Relaxed crystal structures

SrHf5N7 (Cmcm), relaxed in r2SCAN:
{"group": "Cmcm", "cell": {"a": 3.191, "b": 10.664, "c": 19.621}, "sites": [["Sr", "4c", 0, 0.2196, 0.25], ["Hf", "4a", 0, 0, 0], ["Hf", "8f", 0, 0.2615, 0.576], ["Hf", "8f", 0, 0.473, 0.1545], ["N", "4c", 0, 0.5386, 0.25], ["N", "8f", 0, 0.0953, 0.1014], ["N", "8f", 0, 0.1605, 0.6634], ["N", "8f", 0, 0.364, 0.0321]]}

Hf5TiN6 (P-3m1), relaxed in r2SCAN:
{"group": "P-3m1", "cell": {"a": 3.157, "c": 15.839}, "sites": [["Ti", "1a", 0, 0, 0], ["Hf", "1b", 0, 0, 0.5], ["Hf", "2d", "2/3", "1/3", 0.1539], ["Hf", "2d", "2/3", "1/3", 0.3345], ["N", "2d", "1/3", "2/3", 0.0765], ["N", "2c", 0, 0, 0.2442], ["N", "2d", "1/3", "2/3", 0.4168]]}

Hf4Zr3N8 (C2/m), relaxed in r2SCAN:
{"group": "C2/m", "cell": {"a": 9.054, "b": 9.057, "c": 6.396, "beta": 134.91}, "sites": [["Hf", "2a", 0, 0, 0], ["Hf", "2c", 0, 0, 0.5], ["Hf", "4e", 0.25, 0.25, 0], ["Zr", "2d", 0, 0.5, 0.5], ["Zr", "4f", 0.25, 0.25, 0.5], ["N", "4g", 0, 0.24, 0], ["N", "4h", 0, 0.2471, 0.5], ["N", "4i", 0.237, 0, 0.4788], ["N", "4i", 0.2383, 0, 0.9956]]}

YHf5N6 (C2/m), relaxed in r2SCAN:
{"group": "C2/m", "cell": {"a": 5.605, "b": 9.692, "c": 5.607, "beta": 109.48}, "sites": [["Y", "2a", 0, 0, 0], ["Hf", "2d", 0, 0.5, 0.5], ["Hf", "4g", 0, 0.3335, 0], ["Hf", "4h", 0, 0.1652, 0.5], ["N", "4i", 0.2585, 0, 0.7453], ["N", "8j", 0.242, 0.3285, 0.7409]]}
